Relaxed structures: P-3m1 La2O2Se(0001) on P63/mmc MoS2(0001)

4 cells of La2O2Se(0001) on 7 of MoS2(0001), with [1-210] along [5-4-10]; the film is strained by +3.1% and +3.1% in the plane and −2.5% along its normal. The learned potential PET-MAD placed the film on the substrate, for up to three pairs of terminations. DFT then relaxed up to 6 Å on each side of the interface, with the rest of the substrate held and the rest of the film rigid, and the same atoms of each slab alone.

The interface (24 La, 28 Mo, 24 O, 56 S and 12 Se atoms), relaxed in r2SCAN+rVV10:
144
Lattice="-1.5874 8.2483 0 -6.3495 -5.4989 0 0 0 57.6" pbc="T T F"
S -6.351 -1.832 7.097
S -3.176 -1.832 7.097
S -4.763 0.918 7.097
S -1.589 0.918 7.097
S -6.351 3.667 7.097
S -3.176 3.667 7.097
S -1.589 6.417 7.097
Mo -6.352 -3.666 8.653
Mo -4.764 -0.916 8.653
Mo -1.59 -0.916 8.653
Mo -6.352 1.833 8.653
Mo -3.177 1.833 8.653
Mo -4.764 4.583 8.653
Mo -1.59 4.583 8.653
S -6.352 -1.831 10.208
S -3.177 -1.831 10.208
S -4.764 0.918 10.208
S -1.589 0.918 10.208
S -6.352 3.668 10.208
S -3.177 3.668 10.208
S -1.589 6.417 10.208
S -6.349 -3.666 13.258
S -4.762 -0.916 13.258
S -1.587 -0.916 13.258
S -6.349 1.833 13.258
S -3.175 1.833 13.258
S -4.762 4.582 13.258
S -1.587 4.582 13.258
Mo -6.349 -1.833 14.814
Mo -3.175 -1.833 14.814
Mo -4.762 0.916 14.814
Mo -1.587 0.916 14.814
Mo -6.349 3.666 14.814
Mo -3.175 3.666 14.814
Mo -1.587 6.415 14.814
S -6.349 -3.666 16.37
S -4.762 -0.916 16.37
S -1.587 -0.916 16.37
S -6.349 1.833 16.37
S -3.175 1.833 16.37
S -4.762 4.582 16.37
S -1.587 4.582 16.37
S -6.349 -1.833 19.459
S -3.175 -1.833 19.459
S -4.762 0.916 19.459
S -1.587 0.916 19.459
S -6.349 3.666 19.459
S -3.175 3.666 19.459
S -1.587 6.415 19.459
Mo -6.349 -3.666 21.015
Mo -4.762 -0.916 21.015
Mo -1.587 -0.916 21.015
Mo -6.349 1.833 21.015
Mo -3.175 1.833 21.015
Mo -4.762 4.582 21.015
Mo -1.587 4.582 21.015
S -6.349 -1.833 22.571
S -3.175 -1.833 22.571
S -4.762 0.916 22.571
S -1.587 0.916 22.571
S -6.349 3.666 22.571
S -3.175 3.666 22.571
S -1.587 6.415 22.571
S -6.346 -3.671 25.688
S -4.75 -0.912 25.677
S -1.589 -0.914 25.688
S -6.352 1.839 25.676
S -3.166 1.837 25.688
S -4.758 4.583 25.699
S -1.584 4.574 25.677
Mo -6.338 -1.831 27.229
Mo -3.171 -1.826 27.249
Mo -4.764 0.923 27.229
Mo -1.584 0.916 27.25
Mo -6.352 3.662 27.248
Mo -3.165 3.662 27.248
Mo -1.586 6.407 27.228
S -6.348 -3.658 28.806
S -4.759 -0.896 28.788
S -1.576 -0.918 28.805
S -6.363 1.823 28.787
S -3.176 1.829 28.806
S -4.758 4.582 28.803
S -1.567 4.574 28.788
O -4.806 -1.896 31.637
O -1.593 0.895 31.64
O -5.508 2.259 31.638
O -2.408 5.072 31.637
La -3.976 0.452 32.114
La -0.787 3.173 32.114
La -4.77 4.559 32.134
La -1.613 7.303 32.115
Se -5.566 -4.15 34.132
Se -2.391 -1.393 34.131
Se -6.357 -0.022 34.123
Se -3.179 2.727 34.132
La -4.771 -1.854 36.144
La -1.595 0.895 36.143
La -5.564 2.269 36.144
La -2.388 5.019 36.144
O -3.976 0.436 36.752
O -0.802 3.186 36.752
O -4.77 4.561 36.752
O -1.595 7.31 36.752
O -4.77 -1.856 38.483
O -1.595 0.893 38.483
O -5.563 2.268 38.483
O -2.389 5.017 38.483
La -3.976 0.436 39.093
La -0.801 3.185 39.093
La -4.77 4.56 39.093
La -1.595 7.309 39.093
Se -5.562 -4.145 41.106
Se -2.388 -1.396 41.106
Se -6.356 -0.021 41.106
Se -3.181 2.728 41.106
La -4.77 -1.854 43.119
La -1.595 0.895 43.119
La -5.563 2.27 43.119
La -2.389 5.019 43.119
O -3.976 0.436 43.729
O -0.802 3.186 43.729
O -4.77 4.561 43.729
O -1.595 7.31 43.729
O -4.77 -1.856 45.459
O -1.595 0.893 45.459
O -5.563 2.268 45.459
O -2.389 5.017 45.459
La -3.976 0.436 46.069
La -0.801 3.185 46.069
La -4.77 4.56 46.069
La -1.595 7.309 46.069
Se -5.565 -4.145 48.099
Se -2.39 -1.395 48.099
Se -6.359 -0.02 48.099
Se -3.184 2.729 48.099
La -4.771 -1.859 50.127
La -1.596 0.89 50.127
La -5.565 2.265 50.127
La -2.39 5.014 50.127
O -3.977 0.433 50.636
O -0.802 3.182 50.636
O -4.77 4.557 50.636
O -1.596 7.306 50.636

The strained slab of P-3m1 La2O2Se(0001) alone (24 La, 24 O and 12 Se atoms), relaxed in r2SCAN+rVV10:
60
Lattice="-1.5874 8.2483 0 -6.3495 -5.4989 0 0 0 33.6" pbc="T T F"
O -4.81 -1.93 7.301
O -1.583 0.923 7.309
O -5.503 2.232 7.301
O -2.445 5.109 7.299
La -3.996 0.506 7.823
La -0.752 3.138 7.819
La -4.766 4.586 7.817
La -1.636 7.277 7.82
Se -5.561 -4.152 9.839
Se -2.396 -1.388 9.837
Se -6.36 -0.022 9.827
Se -3.181 2.735 9.835
La -4.771 -1.853 11.847
La -1.595 0.898 11.847
La -5.562 2.271 11.847
La -2.39 5.024 11.847
O -3.977 0.438 12.458
O -0.802 3.188 12.458
O -4.771 4.562 12.458
O -1.596 7.312 12.458
O -4.77 -1.855 14.188
O -1.595 0.895 14.188
O -5.564 2.27 14.188
O -2.389 5.019 14.188
La -3.976 0.438 14.798
La -0.802 3.187 14.798
La -4.77 4.562 14.798
La -1.595 7.311 14.798
Se -5.563 -4.143 16.812
Se -2.388 -1.394 16.812
Se -6.356 -0.019 16.812
Se -3.182 2.73 16.812
La -4.77 -1.853 18.825
La -1.595 0.897 18.825
La -5.564 2.272 18.825
La -2.389 5.021 18.825
O -3.977 0.438 19.435
O -0.802 3.188 19.435
O -4.771 4.562 19.435
O -1.596 7.312 19.435
O -4.77 -1.855 21.165
O -1.595 0.895 21.165
O -5.564 2.27 21.165
O -2.389 5.019 21.165
La -3.976 0.438 21.775
La -0.802 3.187 21.775
La -4.77 4.562 21.775
La -1.595 7.311 21.775
Se -5.566 -4.143 23.804
Se -2.391 -1.393 23.804
Se -6.359 -0.019 23.804
Se -3.185 2.731 23.804
La -4.772 -1.857 25.833
La -1.597 0.892 25.833
La -5.565 2.267 25.833
La -2.391 5.016 25.833
O -3.977 0.434 26.342
O -0.803 3.184 26.342
O -4.771 4.559 26.342
O -1.596 7.308 26.342
